Relaxed structures from a DFT study of an adlayer of atomic N on Si-terminated C54-TiSi2(111)

They can include metastable forms and reference structures, such as a clean host or a free molecule. Learned potentials proposed many of the starting structures, and made any amorphous part.

A slab (N12Si48Ti24), relaxed in rev-vdW-DF2 with the first 30 atoms held:
84
Lattice="11.8869 0 0 -3.2621 11.4608 0 0 0 22.5" pbc="T T F"
Si 0.07 2.651 6
Si 6.014 2.651 6
Si 2.945 6.471 6
Si 8.889 6.471 6
Si -0.123 10.292 6
Si 5.82 10.292 6
Si 3.042 1.896 6.934
Si 8.986 1.896 6.934
Si -0.026 5.716 6.934
Si 5.917 5.716 6.934
Si 2.849 9.536 6.934
Si 8.792 9.536 6.934
Ti 5.072 0.384 7.256
Ti 11.016 0.384 7.256
Ti 2.004 4.204 7.256
Ti 7.947 4.204 7.256
Ti -1.065 8.024 7.256
Ti 4.879 8.024 7.256
Ti -0.968 3.448 8.19
Ti 4.975 3.448 8.19
Ti 1.907 7.269 8.19
Ti 7.85 7.269 8.19
Ti -1.162 11.089 8.19
Ti 4.782 11.089 8.19
Si 1.062 1.936 8.512
Si 7.005 1.936 8.512
Si 3.937 5.757 8.512
Si 9.88 5.757 8.512
Si 0.868 9.577 8.512
Si 6.812 9.577 8.512
Si 4.027 1.201 9.406
Si 9.949 1.2 9.389
Si 0.93 5.037 9.411
Si 6.911 5.015 9.446
Si -2.114 8.855 9.468
Si 3.815 8.866 9.478
Si 8.868 3.431 9.682
Si 2.923 3.453 9.66
Si 5.765 7.226 9.661
Si -0.167 7.259 9.687
Si 2.71 11.079 9.694
Si 8.66 11.083 9.683
Si -0.075 2.68 10.608
Si 5.896 2.744 10.623
Si 2.787 6.548 10.626
Si 8.781 6.547 10.598
Si -0.269 10.331 10.58
Si 5.677 10.308 10.552
Ti 2.021 1.237 11.016
Ti 7.958 1.196 11.025
Ti -1.12 4.947 11.038
Ti 4.828 5.004 11.011
Ti 7.769 8.9 11.222
Ti 1.787 8.867 11.252
Ti 1.894 4.117 11.826
Ti 10.911 0.362 11.853
Ti 4.99 0.396 11.962
Ti 7.885 4.122 11.961
Ti -1.173 8.06 12.009
Ti 4.769 8.087 11.96
Si 9.929 2.579 12.298
Si 3.989 2.798 12.323
Si 0.752 6.181 12.317
Si 6.51 6.176 12.547
N 7.063 0.422 12.719
N 1.055 0.514 12.686
N 6.716 7.877 12.655
N 9.873 4.227 12.824
N 3.713 4.418 12.836
N 0.717 7.826 12.772
Si 3.587 10.187 12.916
Si -2.376 10.268 12.906
N 1.835 10.129 13.048
Si 0.614 2.178 13.11
Si 3.308 6.072 13.111
N 7.769 10.191 13.093
Si 6.651 2.027 13.34
N 4.885 1.797 13.387
Si 9.416 5.803 13.444
N 7.683 5.414 13.519
N 4.817 9.328 13.684
N -1.156 9.383 13.657
Si 6.529 9.17 13.83
Si 0.56 9.182 13.87

A slab (N12Si48Ti24), relaxed in rev-vdW-DF2 with the first 30 atoms held:
84
Lattice="11.8869 0 0 -3.2621 11.4608 0 0 0 22.5" pbc="T T F"
Si 0.07 2.651 6
Si 6.014 2.651 6
Si 2.945 6.471 6
Si 8.889 6.471 6
Si -0.123 10.292 6
Si 5.82 10.292 6
Si 3.042 1.896 6.934
Si 8.986 1.896 6.934
Si -0.026 5.716 6.934
Si 5.917 5.716 6.934
Si 2.849 9.536 6.934
Si 8.792 9.536 6.934
Ti 5.072 0.384 7.256
Ti 11.016 0.384 7.256
Ti 2.004 4.204 7.256
Ti 7.947 4.204 7.256
Ti -1.065 8.024 7.256
Ti 4.879 8.024 7.256
Ti -0.968 3.448 8.19
Ti 4.975 3.448 8.19
Ti 1.907 7.269 8.19
Ti 7.85 7.269 8.19
Ti -1.162 11.089 8.19
Ti 4.782 11.089 8.19
Si 1.062 1.936 8.512
Si 7.005 1.936 8.512
Si 3.937 5.757 8.512
Si 9.88 5.757 8.512
Si 0.868 9.577 8.512
Si 6.812 9.577 8.512
Si 4.019 1.206 9.418
Si 9.942 1.211 9.395
Si 6.912 5.018 9.449
Si 0.92 5.063 9.44
Si 3.831 8.833 9.44
Si -2.135 8.857 9.448
Si 8.659 11.074 9.646
Si 8.866 3.429 9.674
Si 2.9 3.461 9.668
Si 5.77 7.219 9.667
Si -0.17 7.282 9.715
Si 2.718 11.093 9.719
Si -0.07 2.718 10.63
Si 5.89 2.729 10.612
Si 2.837 6.495 10.574
Si 8.769 6.545 10.574
Si 5.632 10.313 10.577
Si -0.205 10.355 10.584
Ti 7.911 1.146 11.038
Ti 1.985 1.187 10.977
Ti 4.882 4.97 11.011
Ti 1.816 8.807 11.082
Ti -1.074 5.066 11.249
Ti 7.753 8.89 11.215
Ti 10.904 0.331 11.793
Ti 1.837 4.248 11.894
Ti 4.977 0.332 12.044
Ti 7.872 4.091 11.988
Ti 4.815 8.023 11.967
Ti -1.197 8.143 11.971
Si 3.885 2.795 12.199
Si 9.778 2.345 12.329
Si 3.845 10.337 12.447
Si 6.623 6.128 12.625
N 1.026 0.513 12.653
N 6.74 7.824 12.707
N 6.942 0.532 12.844
N 9.821 3.984 12.766
N 0.886 8.092 12.759
Si 0.609 6.38 12.86
Si -2.444 10.274 12.883
Si 3.5 6.049 12.961
N -1.13 6.364 13.043
Si 0.545 2.17 13.059
N 7.717 10.197 13.053
N 4.773 1.839 13.347
Si 6.521 2.155 13.319
Si 0.495 9.677 13.429
N 1.931 5.515 13.519
N 4.824 9.403 13.496
N 7.834 5.432 13.601
N -1.228 9.386 13.626
Si 9.537 5.346 13.822
Si 6.504 9.178 13.828

A slab (N12Si48Ti24), relaxed in rev-vdW-DF2 with the first 30 atoms held:
84
Lattice="11.8869 0 0 -3.2621 11.4608 0 0 0 22.5" pbc="T T F"
Si 0.07 2.651 6
Si 6.014 2.651 6
Si 2.945 6.471 6
Si 8.889 6.471 6
Si -0.123 10.292 6
Si 5.82 10.292 6
Si 3.042 1.896 6.934
Si 8.986 1.896 6.934
Si -0.026 5.716 6.934
Si 5.917 5.716 6.934
Si 2.849 9.536 6.934
Si 8.792 9.536 6.934
Ti 5.072 0.384 7.256
Ti 11.016 0.384 7.256
Ti 2.004 4.204 7.256
Ti 7.947 4.204 7.256
Ti -1.065 8.024 7.256
Ti 4.879 8.024 7.256
Ti -0.968 3.448 8.19
Ti 4.975 3.448 8.19
Ti 1.907 7.269 8.19
Ti 7.85 7.269 8.19
Ti -1.162 11.089 8.19
Ti 4.782 11.089 8.19
Si 1.062 1.936 8.512
Si 7.005 1.936 8.512
Si 3.937 5.757 8.512
Si 9.88 5.757 8.512
Si 0.868 9.577 8.512
Si 6.812 9.577 8.512
Si 4.01 1.222 9.389
Si 9.945 1.192 9.39
Si 6.907 5.016 9.429
Si 0.934 5.031 9.477
Si -2.105 8.868 9.472
Si 3.823 8.861 9.472
Si 8.86 3.419 9.662
Si 2.915 3.474 9.686
Si 5.76 7.221 9.666
Si -0.182 7.251 9.679
Si 2.693 11.087 9.686
Si 8.673 11.087 9.661
Si 5.7 10.296 10.544
Si -0.057 2.716 10.638
Si 5.867 2.717 10.609
Si 2.792 6.48 10.572
Si 8.746 6.538 10.556
Si -0.211 10.353 10.557
Ti 7.905 1.145 10.992
Ti 2.013 1.21 10.984
Ti 4.879 4.986 10.956
Ti -1.193 4.98 11.185
Ti 7.779 8.886 11.222
Ti 1.865 8.858 11.278
Ti 10.954 0.302 11.836
Ti 1.881 4.228 11.886
Ti 4.957 0.433 11.975
Ti 7.83 4.075 11.954
Ti -1.127 8.097 11.997
Ti 4.787 8.135 11.98
Si 9.808 2.35 12.243
Si 3.884 2.844 12.274
Si 6.507 6.133 12.61
N 1.074 0.529 12.688
N 7.027 0.469 12.741
N 0.789 7.822 12.686
N 6.721 7.838 12.668
N 9.741 3.95 12.78
Si 0.494 6.108 12.814
Si 3.356 6.176 12.844
Si 3.605 10.237 12.935
Si -2.328 10.291 12.928
N -1.263 6.339 13.023
Si 0.602 2.201 13.053
N 1.859 10.139 13.05
N 7.827 10.142 13.086
N 4.843 1.861 13.345
Si 6.599 2.087 13.285
N 7.723 5.406 13.559
N -1.098 9.395 13.629
N 4.868 9.386 13.662
Si 9.421 5.33 13.785
Si 0.616 9.148 13.868
Si 6.571 9.146 13.853

A slab (N15Si48Ti24), relaxed in rev-vdW-DF2 with the first 30 atoms held:
87
Lattice="11.8869 0 0 -3.2621 11.4608 0 0 0 22.5" pbc="T T F"
Si 0.07 2.651 6
Si 6.014 2.651 6
Si 2.945 6.471 6
Si 8.889 6.471 6
Si -0.123 10.292 6
Si 5.82 10.292 6
Si 3.042 1.896 6.934
Si 8.986 1.896 6.934
Si -0.026 5.716 6.934
Si 5.917 5.716 6.934
Si 2.849 9.536 6.934
Si 8.792 9.536 6.934
Ti 5.072 0.384 7.256
Ti 11.016 0.384 7.256
Ti 2.004 4.204 7.256
Ti 7.947 4.204 7.256
Ti -1.065 8.024 7.256
Ti 4.879 8.024 7.256
Ti -0.968 3.448 8.19
Ti 4.975 3.448 8.19
Ti 1.907 7.269 8.19
Ti 7.85 7.269 8.19
Ti -1.162 11.089 8.19
Ti 4.782 11.089 8.19
Si 1.062 1.936 8.512
Si 7.005 1.936 8.512
Si 3.937 5.757 8.512
Si 9.88 5.757 8.512
Si 0.868 9.577 8.512
Si 6.812 9.577 8.512
Si 9.906 1.201 9.342
Si 4.014 1.225 9.405
Si 6.881 5.01 9.408
Si -2.161 8.871 9.372
Si 3.83 8.854 9.443
Si 0.933 5.066 9.476
Si 2.934 3.463 9.705
Si 8.852 3.455 9.668
Si -0.237 7.265 9.689
Si 5.779 7.257 9.701
Si 2.708 11.095 9.659
Si 8.65 11.194 9.694
Si 5.887 2.712 10.581
Si 0.044 2.83 10.598
Si 8.678 6.475 10.595
Si 2.844 6.551 10.568
Si 5.722 10.295 10.613
Si -0.255 10.415 10.577
Ti 7.927 1.137 10.994
Ti 2.048 1.281 11.069
Ti 4.867 5.005 11.059
Ti 7.729 8.743 11.072
Ti 1.817 8.909 11.137
Ti -1.177 4.99 11.192
Ti 4.989 0.462 11.923
Ti 7.882 4.066 11.989
Ti 1.907 4.276 11.954
Ti 4.74 7.98 11.99
Ti -1.312 8.206 12.038
Si 9.989 2.359 12.093
N 9.048 9.661 12.133
Ti 7.786 11.423 12.334
Si 6.844 6.425 12.428
Si 3.824 2.708 12.55
N 0.806 7.841 12.487
N 7.103 0.468 12.735
Si -1.533 10.671 12.724
N 9.741 3.915 12.789
N 3.991 4.417 12.792
Si 0.468 6.19 12.807
Si 3.613 10.229 12.792
N 6.723 8.086 12.853
N 1.9 10.14 12.878
N 1.063 0.734 12.97
N -1.259 6.372 13.039
Si 0.511 2.349 13.132
Si 6.649 2.044 13.354
Si 3.451 5.967 13.398
N 4.91 1.77 13.473
N 7.78 5.467 13.5
N 1.78 5.472 13.616
N 4.569 9.223 13.737
N -0.784 9.545 13.686
Si 6.23 9.465 13.722
Si 9.475 5.304 13.821
Si 0.843 9.072 13.806
N 7.043 10.882 13.895

A slab (N15Si48Ti24), relaxed in rev-vdW-DF2 with the first 30 atoms held:
87
Lattice="11.8869 0 0 -3.2621 11.4608 0 0 0 22.5" pbc="T T F"
Si 0.07 2.651 6
Si 6.014 2.651 6
Si 2.945 6.471 6
Si 8.889 6.471 6
Si -0.123 10.292 6
Si 5.82 10.292 6
Si 3.042 1.896 6.934
Si 8.986 1.896 6.934
Si -0.026 5.716 6.934
Si 5.917 5.716 6.934
Si 2.849 9.536 6.934
Si 8.792 9.536 6.934
Ti 5.072 0.384 7.256
Ti 11.016 0.384 7.256
Ti 2.004 4.204 7.256
Ti 7.947 4.204 7.256
Ti -1.065 8.024 7.256
Ti 4.879 8.024 7.256
Ti -0.968 3.448 8.19
Ti 4.975 3.448 8.19
Ti 1.907 7.269 8.19
Ti 7.85 7.269 8.19
Ti -1.162 11.089 8.19
Ti 4.782 11.089 8.19
Si 1.062 1.936 8.512
Si 7.005 1.936 8.512
Si 3.937 5.757 8.512
Si 9.88 5.757 8.512
Si 0.868 9.577 8.512
Si 6.812 9.577 8.512
Si 9.938 1.17 9.393
Si 6.882 5.024 9.435
Si 0.887 5.071 9.441
Si -2.129 8.862 9.368
Si 3.812 8.868 9.428
Si 4.006 1.248 9.451
Si 8.679 11.162 9.639
Si 8.853 3.426 9.677
Si 2.911 3.465 9.671
Si 5.76 7.239 9.656
Si -0.235 7.285 9.696
Si 2.694 11.091 9.68
Si 2.823 6.497 10.495
Si -0.092 2.684 10.649
Si 5.941 2.754 10.586
Si 8.735 6.451 10.564
Si 5.732 10.295 10.588
Si -0.24 10.431 10.623
Ti 7.914 1.115 10.965
Ti 7.743 8.719 11.014
Ti 2.003 1.308 11.145
Ti 4.875 5.028 11.074
Ti -1.153 4.978 11.189
Ti 1.842 8.891 11.186
Ti 1.822 4.318 11.866
Ti 11.098 0.025 11.958
Ti 5.032 0.455 11.985
Ti 7.896 4.117 11.982
Ti 4.829 8.116 11.959
Ti -1.328 8.196 12.054
N 9.023 9.665 12.107
Si 9.907 2.266 12.262
Si 4.038 2.91 12.385
N 0.749 7.841 12.498
N 7.091 0.469 12.729
N 6.841 7.97 12.727
N 2.372 2.622 12.774
N 9.775 3.9 12.786
Si 0.433 6.177 12.823
Si 3.648 10.24 12.842
Si -1.592 10.656 12.762
N 4.916 6.082 12.947
Si 6.624 6.275 12.863
Si 3.231 6.459 12.915
N 1.94 10.12 12.979
N 0.832 0.623 13.076
N -1.277 6.383 13.131
Si 6.736 2.084 13.303
N 4.986 1.893 13.387
Si 6.529 9.579 13.415
N 1.906 5.556 13.52
Si 0.825 2.28 13.583
N 4.814 9.313 13.624
N 7.799 5.381 13.662
N -0.804 9.545 13.709
Si 9.496 5.257 13.835
Si 0.818 9.053 13.841

A slab (N15Si48Ti24), relaxed in rev-vdW-DF2 with the first 30 atoms held:
87
Lattice="11.8869 0 0 -3.2621 11.4608 0 0 0 22.5" pbc="T T F"
Si 0.07 2.651 6
Si 6.014 2.651 6
Si 2.945 6.471 6
Si 8.889 6.471 6
Si -0.123 10.292 6
Si 5.82 10.292 6
Si 3.042 1.896 6.934
Si 8.986 1.896 6.934
Si -0.026 5.716 6.934
Si 5.917 5.716 6.934
Si 2.849 9.536 6.934
Si 8.792 9.536 6.934
Ti 5.072 0.384 7.256
Ti 11.016 0.384 7.256
Ti 2.004 4.204 7.256
Ti 7.947 4.204 7.256
Ti -1.065 8.024 7.256
Ti 4.879 8.024 7.256
Ti -0.968 3.448 8.19
Ti 4.975 3.448 8.19
Ti 1.907 7.269 8.19
Ti 7.85 7.269 8.19
Ti -1.162 11.089 8.19
Ti 4.782 11.089 8.19
Si 1.062 1.936 8.512
Si 7.005 1.936 8.512
Si 3.937 5.757 8.512
Si 9.88 5.757 8.512
Si 0.868 9.577 8.512
Si 6.812 9.577 8.512
Si 9.895 1.208 9.336
Si 4.022 1.236 9.409
Si 6.872 5.017 9.43
Si -2.159 8.866 9.369
Si 3.825 8.865 9.443
Si 0.911 5.066 9.472
Si 2.927 3.466 9.682
Si 8.843 3.455 9.684
Si 5.781 7.228 9.684
Si -0.242 7.267 9.694
Si 2.699 11.093 9.672
Si 8.648 11.209 9.678
Si 2.818 6.47 10.513
Si -0.006 2.791 10.598
Si 5.891 2.766 10.626
Si 8.709 6.459 10.576
Si 5.745 10.309 10.603
Si -0.23 10.398 10.581
Ti 7.913 1.142 10.992
Ti 2.02 1.25 11.027
Ti 4.893 5.058 11.096
Ti 7.746 8.738 11.075
Ti -1.164 4.972 11.217
Ti 1.849 8.883 11.191
Ti 1.847 4.271 11.886
Ti 4.784 8.119 11.908
Ti 4.965 0.462 11.954
Ti 7.853 4.151 12.005
Si 9.963 2.356 12.117
Ti -1.321 8.183 12.066
N 9.058 9.675 12.11
Si 3.866 2.837 12.283
Ti 7.804 11.435 12.32
N 0.762 7.817 12.494
Si -1.523 10.663 12.722
N 7.073 0.493 12.761
N 9.723 3.92 12.797
Si 0.447 6.148 12.833
N 6.823 8.027 12.822
N 1.086 0.732 12.945
Si 6.617 6.317 12.877
Si 3.229 6.42 12.908
N 1.905 10.127 12.944
Si 3.616 10.253 12.851
N 4.914 6.113 12.963
Si 0.556 2.356 13.09
N -1.267 6.377 13.138
Si 6.609 2.103 13.287
N 4.858 1.876 13.351
N 1.919 5.536 13.548
N 7.787 5.415 13.678
N 4.645 9.227 13.712
Si 6.313 9.426 13.693
N -0.792 9.536 13.693
Si 0.831 9.043 13.84
Si 9.486 5.273 13.865
N 7.107 10.851 13.889

A slab (N18Si48Ti24), relaxed in rev-vdW-DF2 with the first 30 atoms held:
90
Lattice="11.8869 0 0 -3.2621 11.4608 0 0 0 22.5" pbc="T T F"
Si 0.07 2.651 6
Si 6.014 2.651 6
Si 2.945 6.471 6
Si 8.889 6.471 6
Si -0.123 10.292 6
Si 5.82 10.292 6
Si 3.042 1.896 6.934
Si 8.986 1.896 6.934
Si -0.026 5.716 6.934
Si 5.917 5.716 6.934
Si 2.849 9.536 6.934
Si 8.792 9.536 6.934
Ti 5.072 0.384 7.256
Ti 11.016 0.384 7.256
Ti 2.004 4.204 7.256
Ti 7.947 4.204 7.256
Ti -1.065 8.024 7.256
Ti 4.879 8.024 7.256
Ti -0.968 3.448 8.19
Ti 4.975 3.448 8.19
Ti 1.907 7.269 8.19
Ti 7.85 7.269 8.19
Ti -1.162 11.089 8.19
Ti 4.782 11.089 8.19
Si 1.062 1.936 8.512
Si 7.005 1.936 8.512
Si 3.937 5.757 8.512
Si 9.88 5.757 8.512
Si 0.868 9.577 8.512
Si 6.812 9.577 8.512
Si -2.136 8.852 9.324
Si 6.891 5.028 9.425
Si 0.934 5.067 9.438
Si 3.828 8.877 9.435
Si 4.009 1.234 9.48
Si 9.963 1.197 9.454
Si 2.874 3.448 9.647
Si 5.742 7.255 9.641
Si 8.846 3.429 9.659
Si -0.184 7.31 9.686
Si 2.693 11.082 9.672
Si 8.686 11.146 9.661
Si 5.886 2.721 10.545
Si 8.769 6.459 10.514
Si 2.83 6.558 10.531
Si -0.107 2.645 10.617
Si 5.757 10.348 10.598
Si -0.253 10.357 10.598
Ti 7.714 8.702 10.962
Ti 7.914 1.199 11.109
Ti 1.814 8.865 11.124
Ti -1.056 5.056 11.168
Ti 4.917 5.119 11.152
Ti 1.937 1.201 11.277
Ti 11.001 0.232 11.906
Ti 1.927 4.285 11.936
Ti -1.31 8.137 11.908
Ti 4.758 8.062 11.928
Ti 4.971 0.405 11.961
Ti 7.903 4.202 11.958
N 9.099 9.394 12.024
N 6.964 0.154 12.544
N 9.902 3.967 12.625
N 3.941 4.083 12.556
N 0.797 7.941 12.665
N 6.814 8.023 12.673
Si 9.712 2.241 12.763
Si 3.752 2.417 12.838
Si 6.639 6.321 12.839
N 0.951 0.338 12.925
Si 0.59 6.264 12.855
Si 3.445 9.959 12.949
N 7.947 2.444 12.976
N 2.03 2.531 12.962
N -1.155 6.347 13.002
N 4.891 6.349 12.997
N 1.765 10.254 13.309
Si -2.565 10.199 13.528
N 5.04 1.678 13.632
N 1.927 5.504 13.588
N 7.87 5.452 13.617
Si 0.408 9.323 13.557
Si 6.472 9.398 13.644
Si 6.735 1.453 13.722
N 4.8 9.319 13.742
Si 0.632 1.824 13.82
Si 3.659 5.345 13.78
Si 9.589 5.277 13.779
N -1.144 9.403 14.057
N 7.7 10.394 14.131

A slab (N18Si48Ti24), relaxed in rev-vdW-DF2 with the first 30 atoms held:
90
Lattice="11.8869 0 0 -3.2621 11.4608 0 0 0 22.5" pbc="T T F"
Si 0.07 2.651 6
Si 6.014 2.651 6
Si 2.945 6.471 6
Si 8.889 6.471 6
Si -0.123 10.292 6
Si 5.82 10.292 6
Si 3.042 1.896 6.934
Si 8.986 1.896 6.934
Si -0.026 5.716 6.934
Si 5.917 5.716 6.934
Si 2.849 9.536 6.934
Si 8.792 9.536 6.934
Ti 5.072 0.384 7.256
Ti 11.016 0.384 7.256
Ti 2.004 4.204 7.256
Ti 7.947 4.204 7.256
Ti -1.065 8.024 7.256
Ti 4.879 8.024 7.256
Ti -0.968 3.448 8.19
Ti 4.975 3.448 8.19
Ti 1.907 7.269 8.19
Ti 7.85 7.269 8.19
Ti -1.162 11.089 8.19
Ti 4.782 11.089 8.19
Si 1.062 1.936 8.512
Si 7.005 1.936 8.512
Si 3.937 5.757 8.512
Si 9.88 5.757 8.512
Si 0.868 9.577 8.512
Si 6.812 9.577 8.512
Si 9.907 1.189 9.299
Si 6.851 5.032 9.429
Si 0.942 5.075 9.42
Si -2.123 8.858 9.363
Si 3.818 8.87 9.413
Si 4.014 1.251 9.473
Si 8.656 11.162 9.619
Si 2.903 3.48 9.732
Si 8.819 3.481 9.68
Si 5.748 7.231 9.65
Si -0.22 7.309 9.703
Si 2.692 11.078 9.695
Si -0.007 2.784 10.521
Si 2.814 6.507 10.503
Si 5.943 2.739 10.62
Si 8.781 6.484 10.555
Si 5.664 10.298 10.559
Si -0.279 10.419 10.683
Ti -1.087 5.015 11.007
Ti 7.714 8.707 10.983
Ti 4.874 5.034 11.147
Ti 1.991 1.334 11.198
Ti 8.206 1.297 11.247
Ti 1.871 8.89 11.174
Ti 4.924 0.457 11.943
Ti 1.756 4.389 11.928
Ti 4.769 8.13 11.917
Ti 7.823 4.254 11.951
Ti -1.406 8.158 11.968
Ti 7.746 11.396 11.951
N 9.981 1.49 12.141
N 9.024 9.565 12.146
Si 3.927 2.828 12.492
N 9.844 4.305 12.633
N 0.686 7.926 12.573
N 7.043 0.356 12.661
N 6.763 7.973 12.653
Si 3.565 10.138 12.838
Si -1.654 10.619 12.807
Si 6.531 6.283 12.864
Si 3.146 6.506 12.904
N 0.748 0.602 12.991
N 2.201 2.743 12.996
N 4.819 6.114 12.99
Si 0.297 6.268 12.971
N 1.89 10.2 13.162
Si 9.87 2.717 13.337
N 8.063 2.718 13.375
Si 6.47 9.534 13.422
Si 6.683 1.788 13.501
N 5.014 1.927 13.515
Si 9.419 5.685 13.537
N 1.825 5.656 13.562
Si 0.564 9.295 13.56
Si 0.724 2.152 13.657
N -1.222 6.761 13.713
N 4.768 9.281 13.65
N 7.783 5.582 13.754
N -0.898 9.814 14.059
N -0.642 2.73 14.348

A slab (N18Si48Ti24), relaxed in rev-vdW-DF2 with the first 30 atoms held:
90
Lattice="11.8869 0 0 -3.2621 11.4608 0 0 0 22.5" pbc="T T F"
Si 0.07 2.651 6
Si 6.014 2.651 6
Si 2.945 6.471 6
Si 8.889 6.471 6
Si -0.123 10.292 6
Si 5.82 10.292 6
Si 3.042 1.896 6.934
Si 8.986 1.896 6.934
Si -0.026 5.716 6.934
Si 5.917 5.716 6.934
Si 2.849 9.536 6.934
Si 8.792 9.536 6.934
Ti 5.072 0.384 7.256
Ti 11.016 0.384 7.256
Ti 2.004 4.204 7.256
Ti 7.947 4.204 7.256
Ti -1.065 8.024 7.256
Ti 4.879 8.024 7.256
Ti -0.968 3.448 8.19
Ti 4.975 3.448 8.19
Ti 1.907 7.269 8.19
Ti 7.85 7.269 8.19
Ti -1.162 11.089 8.19
Ti 4.782 11.089 8.19
Si 1.062 1.936 8.512
Si 7.005 1.936 8.512
Si 3.937 5.757 8.512
Si 9.88 5.757 8.512
Si 0.868 9.577 8.512
Si 6.812 9.577 8.512
Si 9.952 1.167 9.337
Si -2.134 8.864 9.335
Si 6.862 5.037 9.426
Si 3.801 8.868 9.422
Si 3.999 1.261 9.475
Si 0.887 5.043 9.464
Si 8.652 11.13 9.604
Si 2.906 3.504 9.718
Si 8.821 3.45 9.698
Si -0.217 7.297 9.704
Si 5.739 7.254 9.659
Si 2.708 11.109 9.745
Si -0.051 2.777 10.53
Si 2.736 6.467 10.485
Si 8.709 6.475 10.52
Si 5.917 2.745 10.619
Si 5.713 10.307 10.553
Si -0.182 10.399 10.608
Ti 7.704 8.71 10.989
Ti 1.929 1.216 11.133
Ti 4.878 5.102 11.098
Ti 8.142 1.198 11.153
Ti -1.17 5.087 11.203
Ti 1.961 8.862 11.262
Ti 11.027 0.126 11.936
Ti -1.343 8.226 11.924
Ti 5.09 0.565 12.045
Ti 1.712 4.233 12.044
Ti 7.782 4.27 11.996
Ti 4.783 8.223 11.957
N 9.079 9.476 12.05
N 9.742 1.407 12.434
Si 4.214 3.068 12.475
N 7.07 0.446 12.725
N 2.577 2.475 12.654
Si 10.675 2.808 12.745
N 0.705 7.984 12.671
N 6.795 8.034 12.717
N 9.597 4.101 12.754
Si 6.511 6.341 12.847
Si 3.123 6.523 12.834
N 0.983 0.453 12.852
Si 0.385 6.295 12.889
N 4.801 6.27 12.976
Si 3.586 10.218 12.996
N -1.335 6.487 13.094
N 1.868 10.302 13.303
Si 6.854 2.061 13.445
N 5.106 1.987 13.467
Si -2.487 10.307 13.541
N 1.853 5.647 13.571
Si 0.472 9.416 13.552
N 0.171 3.144 13.655
N 7.684 5.49 13.694
Si 6.556 9.439 13.689
Si 1.33 1.915 13.757
N 4.876 9.435 13.768
Si 9.393 5.44 13.86
N -1.062 9.575 14.081
N 7.79 10.436 14.162

A slab (N21Si48Ti24), relaxed in rev-vdW-DF2 with the first 30 atoms held:
93
Lattice="11.8869 0 0 -3.2621 11.4608 0 0 0 22.5" pbc="T T F"
Si 0.07 2.651 6
Si 6.014 2.651 6
Si 2.945 6.471 6
Si 8.889 6.471 6
Si -0.123 10.292 6
Si 5.82 10.292 6
Si 3.042 1.896 6.934
Si 8.986 1.896 6.934
Si -0.026 5.716 6.934
Si 5.917 5.716 6.934
Si 2.849 9.536 6.934
Si 8.792 9.536 6.934
Ti 5.072 0.384 7.256
Ti 11.016 0.384 7.256
Ti 2.004 4.204 7.256
Ti 7.947 4.204 7.256
Ti -1.065 8.024 7.256
Ti 4.879 8.024 7.256
Ti -0.968 3.448 8.19
Ti 4.975 3.448 8.19
Ti 1.907 7.269 8.19
Ti 7.85 7.269 8.19
Ti -1.162 11.089 8.19
Ti 4.782 11.089 8.19
Si 1.062 1.936 8.512
Si 7.005 1.936 8.512
Si 3.937 5.757 8.512
Si 9.88 5.757 8.512
Si 0.868 9.577 8.512
Si 6.812 9.577 8.512
Si 9.926 1.216 9.326
Si 0.914 5.037 9.326
Si 3.789 8.857 9.326
Si 4.019 1.238 9.433
Si 6.894 5.058 9.434
Si -2.118 8.879 9.434
Si 2.898 3.497 9.701
Si 8.794 3.467 9.659
Si -0.219 7.287 9.659
Si 5.773 7.316 9.7
Si 2.656 11.108 9.659
Si 8.648 11.137 9.7
Si -0.026 2.675 10.532
Si 2.849 6.496 10.532
Si 5.724 10.315 10.532
Si 5.933 2.728 10.674
Si 8.807 6.548 10.674
Si -0.204 10.369 10.674
Ti 7.9 1.071 11.035
Ti -1.112 4.892 11.035
Ti 1.762 8.712 11.035
Ti 2.085 1.296 11.154
Ti 4.96 5.117 11.153
Ti 7.835 8.937 11.153
Ti 10.813 0.555 11.922
Ti 1.802 4.375 11.922
Ti 4.676 8.195 11.922
Ti 4.975 0.44 12.038
N 9.34 1.752 12.033
Ti 7.85 4.259 12.039
N 0.328 5.573 12.033
Ti -1.162 8.08 12.04
N 3.203 9.393 12.033
N 1.022 0.395 12.639
N 3.897 4.215 12.639
N 6.772 8.035 12.638
N 6.981 0.454 12.781
N 9.857 4.274 12.781
N 0.844 8.094 12.781
Si 3.693 2.526 12.912
Si 6.567 6.346 12.911
Si -2.445 10.167 12.91
N 1.982 2.739 13.226
N 4.856 6.559 13.225
N 7.731 10.379 13.225
Si 0.656 1.786 13.542
Si 9.588 2.684 13.462
Si 3.53 5.606 13.541
Si 0.576 6.504 13.462
Si 6.405 9.426 13.541
Si 3.451 10.325 13.462
Si 6.698 1.933 13.618
Si 9.573 5.753 13.618
Si 0.561 9.573 13.618
N 5.034 1.927 13.73
N 7.909 5.747 13.729
N -1.103 9.567 13.727
N 11.005 1.938 14.047
N 1.993 5.758 14.047
N 4.868 9.579 14.046
N 7.977 2.888 14.054
N -1.035 6.707 14.055
N 1.84 10.527 14.055
